Relaxed structures from a DFT study of an O vacancy holding one H in amorphous In-Ga-Zn oxide (In:Ga:Zn = 3:1:2)

They can include metastable forms and reference structures, such as a clean host or a free molecule. Learned potentials proposed many of the starting structures, and made any amorphous part.

A periodic cell (Ga12HIn36O95Zn24, charge +1), relaxed in r2SCAN:
168
Lattice="13.0442 0 0 0 13.0442 0 0 0 13.0442" pbc="T T T"
O 11.781 9.947 0.098
O 3.357 0.098 0.192
O 8.936 9.657 0.201
O 5.94 1.492 0.308
O 8.917 1.727 0.609
In 2.237 11.36 0.551
O 1.28 7.998 0.737
Ga 12.184 1.395 0.843
In 7.577 0.171 0.908
O 0.913 1.727 0.922
O 9.754 4.233 0.99
O 8.169 6.923 1.015
In 10.289 11.195 1.06
O 6.373 4.459 1.269
O 3.711 5.664 1.304
O 11.749 12.721 1.269
Ga 7.956 8.68 1.4
O 6.116 9.007 1.462
O 3.483 2.469 1.569
O 4.202 11.271 1.601
In 9.996 6.166 1.677
Zn 5.358 7.018 1.687
In 12.801 8.997 1.788
In 4.538 0.564 1.918
Ga 9.518 2.732 2.045
Zn 4.5 4.039 2.117
O 8.715 11.968 2.127
In 2.279 6.956 2.233
O 11.361 2.349 2.325
O 11.51 7.353 2.433
O 1.198 11.028 2.351
O 6.386 0.219 2.799
In 1.877 1.911 2.811
O 11.37 10.282 2.781
O 3.913 8.055 2.942
In 4.703 9.954 3.033
O 8.58 8.979 3.089
In 12.458 12.057 3.126
In 7.256 4.711 3.338
O 8.306 2.79 3.361
O 0.902 3.666 3.357
Ga 12.11 3.532 3.542
H 11.565 5.034 3.505
O 6.037 6.544 3.513
O 0.874 8.107 3.495
O 9.032 5.806 3.583
O 5.51 3.474 3.681
O 0.734 0.472 3.829
O 3.413 0.648 3.815
O 2.778 5.708 3.901
In 7.817 11.574 3.9
Zn 2.277 12.055 3.889
Zn 10.233 9.359 4.094
In 6.769 1.695 4.289
In 12.354 6.913 4.281
In 7.08 8.179 4.317
O 6.298 10.228 4.293
O 3.372 10.539 4.54
Zn 1.841 9.278 4.732
Ga 1.737 4.513 4.794
O 11.374 12.673 4.775
In 4.121 6.979 4.914
O 7.895 0.127 5.22
O 12.024 2.994 5.294
O 11.455 8.466 5.344
O 9.166 10.567 5.286
Zn 4.816 3.943 5.423
Zn 8.894 5.806 5.547
O 2.875 3.325 5.569
O 7.485 4.434 5.646
In 12.592 1.052 5.695
O 0.389 5.581 5.657
O 0.934 10.791 5.701
O 5.447 8.309 5.901
O 5.535 2.099 6.02
O 8.077 7.647 6.016
O 2.62 8.04 5.981
In 3.457 1.335 6.089
In 4.55 10.215 6.326
O 4.833 5.605 6.44
In 10.224 12.167 6.384
O 1.389 0.664 6.554
Zn 12.035 4.398 6.62
Zn 12.599 9.733 6.589
O 10.522 5.736 6.67
O 3.62 12.191 6.753
Zn 1.281 7.018 6.901
Ga 1.74 11.912 6.925
In 8.2 9.664 6.994
Zn 7.287 12.639 6.98
Zn 10.998 7.581 7.13
O 6.346 10.992 7.18
O 11.096 0.85 7.291
In 7.097 3.199 7.264
In 6.37 6.995 7.401
O 12.855 8.083 7.642
O 11.798 11.165 7.639
O 7.75 1.25 7.797
O 8.995 11.501 7.921
Zn 10.103 2.212 8.07
O 9.786 8.698 8.067
Zn 4.002 5.339 8.194
O 3.63 1.537 8.277
O 8.102 6.121 8.302
O 11.483 3.864 8.399
Ga 9.886 5.131 8.387
O 2.251 6.414 8.434
O 4.005 9.773 8.39
O 8.85 3.589 8.483
O 7.127 8.705 8.601
Zn 3.8 12.742 8.646
O 5.971 4.088 8.804
O 1.532 11.83 8.755
Zn 12.599 12.621 8.799
Zn 3.301 8.023 8.88
O 4.982 6.925 9.108
O 3.071 4.004 9.236
In 10.465 10.415 9.158
O 0.06 1.331 9.312
In 5.859 10.373 9.258
Ga 8.659 7.682 9.424
In 1.952 2.103 9.461
O 10.279 6.506 9.619
Zn 0.088 8.132 9.573
In 7.751 0.715 9.756
Zn 7.359 4.971 9.859
In 4.71 2.956 10.019
O 7.244 11.802 9.999
In 1.663 5.336 10.194
O 1.881 8.74 10.178
O 4.304 11.835 10.231
In 12.119 2.857 10.28
In 2.469 10.722 10.34
O 11.871 9.35 10.43
O 11.371 12.069 10.382
O 9.518 1.526 10.47
O 9.128 9.32 10.543
O 6.079 1.505 10.593
O 12.982 6.44 10.552
O 0.949 3.483 10.81
O 7.663 6.713 10.814
Zn 5.872 7.535 10.768
O 3.276 1.647 11.075
Ga 11.31 5.955 11.078
O 10.856 4.197 11.156
O 6.107 9.459 11.219
Ga 10.475 0.241 11.439
Zn 12.563 10.844 11.52
O 2.823 6.349 11.582
In 7.915 10.717 11.629
In 4.898 0.227 11.742
O 7.588 4.03 11.766
O 1.197 11.593 11.798
O 4.776 3.958 11.953
In 10.508 8.687 12.003
Zn 2.139 8.114 12.055
O 11.468 1.644 12.191
In 9.451 3.129 12.167
O 3.214 9.839 12.367
O 9.303 12.231 12.392
Ga 4.148 5.587 12.53
Zn 7.376 5.922 12.65
O 10.75 6.778 12.626
O 5.525 6.82 12.65
Zn 2.459 1.879 12.813
O 6.375 11.864 12.751
Ga 6.248 3.27 12.898
In 5.155 10.115 12.982

A periodic cell (Ga12HIn36O95Zn24, charge +1), relaxed in HSE06:
168
Lattice="13.0442 0 0 0 13.0442 0 0 0 13.0442" pbc="T T T"
O 11.753 9.922 0.11
O 3.369 0.091 0.197
O 8.925 9.658 0.198
O 5.939 1.502 0.284
O 8.903 1.722 0.612
In 2.267 11.352 0.564
O 1.281 8.001 0.748
Ga 12.167 1.384 0.846
In 7.561 0.177 0.916
O 0.894 1.721 0.921
O 9.751 4.224 0.988
O 8.191 6.928 0.994
In 10.277 11.191 1.07
O 6.357 4.458 1.286
O 3.715 5.691 1.306
O 11.733 12.71 1.282
Ga 7.96 8.676 1.402
O 6.121 9 1.451
O 3.467 2.472 1.571
O 4.228 11.264 1.6
In 9.979 6.144 1.691
Zn 5.365 7.017 1.689
In 12.752 8.927 1.764
In 4.531 0.588 1.911
Ga 9.502 2.73 2.045
Zn 4.486 4.046 2.119
O 8.685 11.947 2.12
In 2.29 6.978 2.241
O 11.345 2.347 2.317
O 11.52 7.291 2.436
O 1.253 11.09 2.368
O 6.369 0.26 2.777
In 1.859 1.906 2.798
O 11.392 10.263 2.766
O 3.914 8.068 2.957
In 4.712 9.954 3.033
O 8.596 8.937 3.088
In 12.486 12.039 3.109
O 8.28 2.788 3.347
O 0.904 3.663 3.348
In 7.24 4.707 3.347
Ga 12.113 3.522 3.53
H 11.548 5.017 3.502
O 6.045 6.557 3.519
O 0.867 8.117 3.478
O 9.012 5.781 3.58
O 5.496 3.488 3.69
O 0.705 0.498 3.813
O 3.4 0.664 3.79
O 2.775 5.719 3.898
In 7.823 11.595 3.911
Zn 2.312 12.065 3.866
Zn 10.238 9.373 4.099
In 6.738 1.714 4.283
In 12.375 6.923 4.286
In 7.08 8.188 4.314
O 6.323 10.229 4.258
O 3.404 10.542 4.551
Zn 1.867 9.276 4.729
Ga 1.735 4.517 4.777
O 11.426 12.592 4.79
In 4.122 6.985 4.919
O 7.838 0.149 5.195
O 12.036 2.974 5.276
O 11.463 8.456 5.343
O 9.166 10.583 5.286
Zn 4.802 3.951 5.435
O 2.86 3.337 5.579
O 7.481 4.4 5.649
O 0.377 5.576 5.639
Zn 8.868 5.799 5.551
In 12.591 1.035 5.669
O 0.965 10.756 5.738
O 5.439 8.328 5.889
O 5.514 2.108 6.025
O 8.064 7.665 6.011
O 2.598 8 5.961
In 3.436 1.357 6.114
In 4.587 10.249 6.323
O 4.84 5.625 6.444
In 10.296 12.12 6.41
O 1.383 0.641 6.525
Zn 12.005 4.379 6.595
Zn 12.628 9.716 6.617
O 10.509 5.728 6.667
O 3.633 12.212 6.751
Zn 1.275 6.995 6.912
Ga 1.761 11.907 6.923
In 8.218 9.667 6.997
Zn 7.335 12.644 6.971
Zn 10.997 7.573 7.125
O 11.078 0.857 7.237
O 6.378 10.998 7.173
In 7.078 3.194 7.272
In 6.362 7.03 7.399
O 12.851 8.064 7.656
O 11.829 11.151 7.68
O 7.766 1.259 7.808
O 9.032 11.482 7.913
Zn 10.065 2.204 8.026
O 9.793 8.697 8.071
Zn 4.014 5.359 8.211
O 3.577 1.546 8.283
O 8.088 6.133 8.28
O 11.454 3.839 8.381
Ga 9.878 5.121 8.378
O 4.045 9.788 8.367
O 8.827 3.599 8.484
O 2.256 6.427 8.451
O 7.138 8.72 8.595
Zn 3.757 12.75 8.66
O 5.963 4.071 8.813
O 1.574 11.835 8.763
Zn 3.309 8.049 8.868
Zn 12.649 12.601 8.855
O 4.99 6.952 9.1
In 10.477 10.402 9.173
O 0.064 1.34 9.322
O 3.08 4.024 9.262
In 5.875 10.387 9.252
Ga 8.659 7.676 9.407
In 1.944 2.135 9.48
O 10.265 6.482 9.616
Zn 0.093 8.135 9.59
In 7.729 0.726 9.762
Zn 7.366 4.968 9.837
In 4.698 2.97 10.044
O 7.263 11.806 9.988
In 1.668 5.357 10.202
O 1.897 8.763 10.183
O 4.295 11.84 10.241
In 12.106 2.865 10.258
O 11.864 9.345 10.447
In 2.477 10.732 10.373
O 11.377 12.063 10.399
O 9.485 1.51 10.498
O 12.973 6.432 10.544
O 9.13 9.323 10.542
O 6.036 1.483 10.552
O 0.921 3.515 10.772
O 7.665 6.71 10.791
Zn 5.889 7.555 10.765
O 3.259 1.661 11.085
Ga 11.305 5.947 11.076
O 10.855 4.184 11.161
O 6.114 9.484 11.215
Ga 10.467 0.236 11.443
O 2.816 6.346 11.601
In 7.923 10.728 11.623
Zn 12.548 10.834 11.555
In 4.888 0.235 11.742
O 7.595 4.024 11.78
O 1.201 11.552 11.831
O 4.782 3.968 11.963
In 10.486 8.681 12.002
Zn 2.16 8.122 12.066
O 11.457 1.633 12.193
In 9.452 3.121 12.173
O 3.242 9.841 12.386
O 9.317 12.211 12.397
Ga 4.154 5.596 12.536
Zn 7.388 5.934 12.627
O 5.535 6.816 12.636
O 10.754 6.784 12.615
O 6.382 11.88 12.737
Zn 2.453 1.873 12.829
Ga 6.251 3.283 12.91
In 5.18 10.131 12.985

A periodic cell (Ga12HIn36O95Zn24, net moment 1 μB), relaxed in r2SCAN:
168
Lattice="13.0442 0 0 0 13.0442 0 0 0 13.0442" pbc="T T T"
O 11.769 9.984 0.074
O 3.353 0.091 0.187
O 8.919 9.641 0.192
O 5.927 1.491 0.294
In 2.24 11.34 0.522
O 8.928 1.713 0.609
O 1.297 8.089 0.728
Ga 12.172 1.42 0.833
In 7.563 0.176 0.907
O 0.904 1.744 0.905
O 9.725 4.234 0.961
O 8.181 6.91 1.014
In 10.276 11.202 1.046
O 6.355 4.465 1.251
O 3.663 5.641 1.287
O 11.715 12.756 1.261
Ga 7.93 8.659 1.387
O 6.086 8.976 1.444
O 3.469 2.466 1.564
O 4.19 11.235 1.585
In 10.02 6.163 1.655
Zn 5.257 7.006 1.693
In 12.824 9.077 1.783
In 4.524 0.559 1.912
Ga 9.523 2.74 2.037
O 8.696 11.958 2.108
Zn 4.453 4.057 2.154
O 11.368 2.39 2.316
In 2.118 6.83 2.253
O 1.18 11.08 2.312
O 11.325 7.554 2.466
H 0.498 5.858 2.633
O 6.367 0.206 2.769
In 1.863 1.873 2.792
O 11.35 10.33 2.768
O 3.831 7.988 2.916
In 4.655 9.885 3.006
O 8.533 9.007 3.079
In 12.427 12.086 3.111
O 8.292 2.761 3.339
In 7.252 4.689 3.315
O 6.044 6.533 3.487
O 0.859 8.264 3.489
O 0.874 3.5 3.567
Ga 12.061 3.593 3.589
O 9.079 5.719 3.56
O 5.511 3.45 3.662
O 0.73 0.446 3.836
O 3.402 0.63 3.803
O 2.902 5.574 3.93
In 7.868 11.455 3.884
Zn 2.26 12.031 3.873
Zn 10.294 9.179 3.99
In 12.466 6.821 4.093
In 6.782 1.638 4.269
In 7.06 8.164 4.317
O 6.262 10.201 4.267
O 3.378 10.534 4.531
Zn 1.843 9.293 4.748
O 11.333 12.744 4.739
Ga 1.793 4.471 4.854
In 4.116 6.958 4.901
O 7.909 0.043 5.177
O 11.833 3 5.328
O 11.53 8.351 5.281
O 9.232 10.466 5.257
Zn 4.852 3.934 5.415
Zn 8.923 5.755 5.518
O 7.47 4.428 5.625
In 12.601 1.089 5.652
O 2.933 3.32 5.687
O 0.448 5.539 5.693
O 0.931 10.818 5.694
O 5.446 8.283 5.892
O 5.563 2.065 5.99
O 8.076 7.592 5.997
O 2.622 8.024 5.972
In 3.48 1.323 6.086
In 4.558 10.2 6.303
In 10.258 12.104 6.341
O 4.86 5.595 6.449
O 1.388 0.69 6.549
Zn 12.61 9.682 6.524
Zn 12.07 4.439 6.627
O 10.509 5.709 6.687
O 3.621 12.186 6.743
Zn 1.273 7.003 6.887
Ga 1.73 11.933 6.921
Zn 7.302 12.586 6.946
In 8.232 9.612 6.97
Zn 11.016 7.559 7.051
In 7.126 3.166 7.24
O 6.362 10.941 7.155
O 11.182 0.77 7.313
In 6.377 6.956 7.389
O 12.86 8.071 7.636
O 11.806 11.106 7.601
O 7.676 1.198 7.771
O 9.014 11.464 7.876
Zn 10.266 2.241 7.96
O 9.804 8.644 8.052
Zn 3.982 5.324 8.166
O 3.653 1.524 8.282
O 8.932 3.512 8.347
O 8.089 6.067 8.328
O 11.544 3.864 8.415
Ga 9.877 5.108 8.385
O 2.254 6.404 8.425
O 4.018 9.757 8.373
O 7.145 8.67 8.583
Zn 3.825 12.727 8.633
O 1.524 11.843 8.746
Zn 12.549 12.646 8.738
O 6.005 4.043 8.797
Zn 3.307 8.009 8.873
O 4.987 6.901 9.109
In 10.479 10.375 9.129
O 3.074 3.99 9.224
In 5.877 10.347 9.236
O 0.067 1.323 9.337
In 1.957 2.087 9.449
Ga 8.661 7.654 9.429
O 10.256 6.469 9.636
Zn 0.089 8.12 9.559
In 7.754 0.705 9.728
Zn 7.287 5.002 9.892
In 4.715 2.927 9.992
O 7.269 11.778 9.967
In 1.665 5.326 10.182
O 1.882 8.735 10.158
O 4.319 11.82 10.214
In 12.142 2.854 10.313
In 2.468 10.72 10.313
O 11.352 12.067 10.342
O 11.877 9.339 10.425
O 9.482 1.522 10.506
O 12.975 6.419 10.525
O 9.14 9.299 10.53
O 6.081 1.482 10.584
O 0.978 3.472 10.833
O 7.649 6.718 10.837
Zn 5.852 7.527 10.777
O 3.277 1.629 11.065
Ga 11.31 5.939 11.076
O 10.853 4.181 11.168
O 6.116 9.451 11.204
Ga 10.471 0.233 11.424
Zn 12.557 10.859 11.488
O 2.807 6.356 11.567
In 7.924 10.707 11.612
In 4.894 0.214 11.733
O 7.559 4.023 11.756
O 1.196 11.591 11.774
O 4.754 3.953 11.927
In 10.517 8.686 12.009
In 9.419 3.114 12.149
Zn 2.125 8.127 12.052
O 11.48 1.63 12.167
O 3.232 9.854 12.311
O 9.307 12.214 12.376
Ga 4.115 5.574 12.523
O 5.494 6.808 12.647
O 10.783 6.776 12.626
Zn 7.334 5.904 12.686
O 6.378 11.861 12.732
Zn 2.459 1.882 12.8
Ga 6.213 3.268 12.891
In 5.159 10.113 12.966

A periodic cell (Ga12HIn36O95Zn24, net moment 1 μB), relaxed in HSE06:
168
Lattice="13.0442 0 0 0 13.0442 0 0 0 13.0442" pbc="T T T"
O 11.742 9.968 0.084
O 3.364 0.081 0.192
O 8.907 9.642 0.189
O 5.924 1.501 0.273
In 2.263 11.331 0.538
O 8.914 1.71 0.613
O 1.292 8.085 0.737
Ga 12.155 1.408 0.835
In 7.545 0.183 0.915
O 0.885 1.728 0.907
O 9.725 4.228 0.959
O 8.201 6.916 0.995
In 10.259 11.198 1.055
O 6.34 4.465 1.26
O 3.662 5.663 1.287
O 11.694 12.748 1.277
Ga 7.934 8.656 1.39
O 6.091 8.975 1.434
O 3.451 2.473 1.563
O 4.206 11.223 1.586
In 10.007 6.147 1.665
Zn 5.257 7.01 1.7
In 12.787 9.025 1.763
In 4.516 0.587 1.901
Ga 9.508 2.741 2.036
O 8.659 11.934 2.099
Zn 4.44 4.064 2.153
O 11.352 2.389 2.308
In 2.125 6.846 2.263
O 1.213 11.117 2.32
O 11.347 7.501 2.455
O 6.348 0.253 2.746
H 0.524 5.86 2.668
In 1.847 1.865 2.782
O 11.36 10.314 2.753
O 3.833 7.999 2.928
In 4.667 9.883 3.006
O 8.546 8.969 3.081
In 12.446 12.066 3.094
O 8.271 2.761 3.328
In 7.236 4.687 3.318
O 0.88 3.503 3.545
O 6.052 6.545 3.492
O 0.854 8.286 3.473
Ga 12.069 3.574 3.578
O 9.057 5.701 3.553
O 5.502 3.464 3.666
O 0.707 0.457 3.819
O 3.386 0.638 3.767
Zn 2.291 12.036 3.846
O 2.917 5.578 3.932
In 7.875 11.47 3.896
Zn 10.296 9.196 4.004
In 12.493 6.838 4.095
O 6.284 10.2 4.238
In 6.754 1.659 4.261
In 7.061 8.168 4.317
O 3.409 10.536 4.538
Zn 1.871 9.29 4.741
Ga 1.793 4.474 4.831
O 11.371 12.675 4.752
In 4.117 6.963 4.908
O 7.856 0.062 5.149
O 11.855 2.973 5.315
O 11.538 8.342 5.28
O 9.228 10.479 5.26
Zn 4.838 3.943 5.421
Zn 8.9 5.744 5.515
In 12.609 1.063 5.627
O 7.463 4.397 5.625
O 2.917 3.321 5.682
O 0.443 5.53 5.677
O 0.96 10.784 5.728
O 5.439 8.298 5.881
O 5.542 2.074 5.988
O 8.063 7.606 5.998
O 2.599 7.985 5.95
In 3.468 1.341 6.119
In 4.597 10.231 6.296
In 10.324 12.055 6.365
O 1.386 0.665 6.523
O 4.867 5.612 6.457
Zn 12.056 4.428 6.603
Zn 12.644 9.662 6.554
O 10.499 5.701 6.679
O 3.637 12.207 6.736
Zn 1.27 6.979 6.897
Ga 1.754 11.925 6.917
Zn 7.337 12.591 6.931
Zn 11.015 7.55 7.047
In 8.245 9.614 6.977
O 6.396 10.94 7.147
In 7.117 3.158 7.244
O 11.201 0.755 7.292
In 6.371 6.986 7.389
O 12.857 8.049 7.65
O 11.835 11.088 7.637
O 7.656 1.198 7.785
Zn 10.289 2.247 7.911
O 9.049 11.448 7.869
O 9.809 8.643 8.056
Zn 3.99 5.346 8.184
O 3.606 1.531 8.297
O 8.937 3.502 8.306
O 8.076 6.07 8.315
O 4.059 9.769 8.343
O 11.539 3.85 8.403
Ga 9.867 5.098 8.369
O 2.26 6.418 8.443
O 7.154 8.68 8.581
Zn 3.755 12.727 8.651
O 6.008 4.019 8.808
O 1.581 11.861 8.752
Zn 12.56 12.661 8.757
Zn 3.316 8.036 8.863
O 4.996 6.923 9.104
In 10.489 10.363 9.143
O 3.083 4.008 9.247
In 5.889 10.361 9.229
O 0.074 1.342 9.353
Ga 8.661 7.648 9.418
In 1.953 2.119 9.475
O 10.24 6.443 9.629
Zn 0.094 8.124 9.576
In 7.728 0.713 9.733
Zn 7.28 5.009 9.881
In 4.705 2.935 10.008
O 7.282 11.779 9.96
In 1.67 5.347 10.191
O 1.896 8.758 10.162
O 4.305 11.821 10.227
In 12.139 2.866 10.312
O 11.352 12.069 10.349
O 11.871 9.337 10.441
In 2.466 10.732 10.351
O 9.438 1.509 10.54
O 12.964 6.409 10.517
O 9.142 9.303 10.531
O 6.043 1.463 10.559
O 0.961 3.503 10.813
O 7.647 6.72 10.822
Zn 5.865 7.549 10.779
O 3.264 1.642 11.078
Ga 11.301 5.933 11.071
O 10.847 4.171 11.172
O 6.118 9.476 11.201
Ga 10.456 0.231 11.427
Zn 12.535 10.86 11.515
O 2.802 6.356 11.582
In 7.928 10.716 11.608
In 4.883 0.218 11.732
O 7.562 4.022 11.766
O 1.193 11.556 11.809
O 4.759 3.965 11.928
In 10.497 8.684 12.011
Zn 2.143 8.134 12.064
O 11.471 1.621 12.167
In 9.413 3.109 12.155
O 3.251 9.856 12.332
O 9.319 12.194 12.379
Ga 4.119 5.582 12.529
O 5.498 6.807 12.638
O 10.778 6.782 12.609
Zn 7.339 5.916 12.674
O 6.382 11.876 12.722
Zn 2.454 1.876 12.819
Ga 6.211 3.281 12.896
In 5.177 10.129 12.97

A periodic cell (Ga12HIn36O95Zn24, charge -1), relaxed in r2SCAN:
168
Lattice="13.0442 0 0 0 13.0442 0 0 0 13.0442" pbc="T T T"
O 11.775 9.965 0.067
O 3.38 0.086 0.167
O 8.93 9.663 0.188
O 5.941 1.49 0.272
In 2.236 11.373 0.544
O 8.908 1.731 0.565
O 1.248 7.965 0.71
Ga 12.237 1.385 0.819
In 7.576 0.171 0.881
O 0.957 1.737 0.965
O 9.706 4.248 0.974
O 8.197 6.931 0.991
In 10.291 11.211 1.039
O 6.377 4.469 1.232
O 11.798 12.697 1.189
O 3.679 5.638 1.311
Ga 7.949 8.676 1.382
O 6.104 8.99 1.438
O 3.504 2.45 1.59
O 4.212 11.248 1.585
In 10.025 6.172 1.699
Zn 5.302 7.012 1.683
In 12.788 9.031 1.767
In 4.532 0.528 1.913
Ga 9.548 2.716 2.005
Zn 4.513 4.03 2.109
O 8.726 11.997 2.115
O 11.352 2.247 2.281
In 2.2 6.928 2.262
O 1.201 11.086 2.332
O 11.392 7.52 2.449
O 6.397 0.216 2.761
O 11.358 10.355 2.752
In 1.927 1.967 2.912
O 3.887 8.013 2.915
In 4.684 9.908 3.013
O 8.524 9.063 3.074
In 12.455 12.116 3.096
H 11.2 4.787 3.188
O 8.344 2.801 3.333
In 7.274 4.713 3.316
O 0.808 3.667 3.402
O 0.882 8.248 3.435
Ga 12.014 3.513 3.524
O 6.005 6.517 3.495
O 5.57 3.447 3.636
O 8.935 5.944 3.584
O 0.735 0.503 3.846
O 3.43 0.541 3.779
O 2.709 5.686 3.934
In 7.814 11.521 3.869
Zn 2.256 12.003 3.871
Zn 10.238 9.358 4.026
In 6.815 1.683 4.253
In 12.374 6.978 4.293
In 7.093 8.121 4.294
O 6.266 10.201 4.3
O 3.382 10.493 4.537
Zn 1.841 9.251 4.78
O 11.378 12.697 4.766
Ga 1.717 4.438 4.852
In 4.085 6.945 4.912
O 7.893 0.101 5.173
O 2.955 3.092 5.152
O 11.865 2.969 5.278
O 9.162 10.571 5.27
Zn 4.814 3.893 5.358
O 11.431 8.622 5.355
Zn 8.951 5.789 5.541
O 7.526 4.428 5.634
In 12.596 1.087 5.681
O 0.962 10.82 5.691
O 5.444 8.258 5.883
O 5.582 2.083 5.999
O 8.087 7.637 6.008
O 2.586 7.976 6.004
In 3.505 1.271 6.052
O 0.805 5.04 6.303
In 4.617 10.223 6.271
O 4.805 5.534 6.403
In 10.274 12.122 6.371
Zn 12.622 9.724 6.55
O 1.388 0.687 6.571
Zn 12.088 4.349 6.664
O 10.53 5.691 6.715
O 3.641 12.195 6.721
Zn 1.255 6.864 6.886
Ga 1.748 11.931 6.918
Zn 7.344 12.626 6.947
Zn 11.031 7.564 7.039
In 8.245 9.634 6.976
In 7.106 3.193 7.244
O 6.389 10.99 7.159
O 11.125 0.808 7.33
In 6.379 6.981 7.383
O 12.88 8.058 7.61
O 11.844 11.148 7.647
O 7.812 1.238 7.769
O 9.039 11.468 7.911
Zn 10.094 2.182 8.101
O 9.816 8.648 8.063
Zn 3.983 5.366 8.174
O 3.65 1.531 8.255
O 8.095 6.112 8.295
O 4.045 9.786 8.33
O 11.43 3.785 8.438
Ga 9.884 5.097 8.4
O 8.811 3.578 8.526
O 2.288 6.471 8.489
O 7.149 8.703 8.585
Zn 3.758 12.724 8.64
Zn 12.546 12.668 8.744
O 5.967 4.082 8.778
Zn 3.306 8.072 8.816
O 1.61 11.872 8.756
O 5 6.933 9.075
In 10.498 10.373 9.143
O 3.072 3.999 9.199
In 5.877 10.368 9.228
O 0.085 1.312 9.345
In 1.963 2.104 9.434
Ga 8.666 7.659 9.416
Zn 0.112 8.125 9.527
In 7.764 0.711 9.734
O 10.25 6.457 9.655
Zn 7.363 4.953 9.84
In 4.708 2.955 9.993
O 7.261 11.797 9.976
In 1.672 5.338 10.172
O 1.886 8.764 10.172
O 4.319 11.822 10.221
In 12.136 2.844 10.297
O 11.893 9.332 10.424
In 2.466 10.736 10.358
O 11.365 12.062 10.363
O 9.53 1.524 10.457
O 12.986 6.439 10.526
O 9.142 9.302 10.535
O 6.084 1.499 10.551
O 0.97 3.486 10.799
O 7.649 6.703 10.81
Zn 5.862 7.522 10.752
O 3.28 1.65 11.068
Ga 11.329 5.951 11.087
O 10.913 4.189 11.223
O 6.106 9.453 11.197
Ga 10.488 0.238 11.43
Zn 12.563 10.853 11.5
O 2.813 6.339 11.584
In 7.923 10.707 11.607
In 4.907 0.227 11.716
O 7.577 4.025 11.736
O 1.191 11.617 11.795
O 4.767 3.956 11.935
Zn 2.115 8.105 12.044
In 10.518 8.677 12.005
In 9.441 3.146 12.146
O 11.504 1.625 12.166
O 3.203 9.841 12.363
O 9.297 12.236 12.37
Ga 4.128 5.576 12.539
O 5.504 6.815 12.645
O 10.784 6.777 12.634
Zn 7.361 5.921 12.656
O 6.381 11.857 12.726
Zn 2.477 1.873 12.832
Ga 6.243 3.267 12.874
In 5.152 10.112 12.96
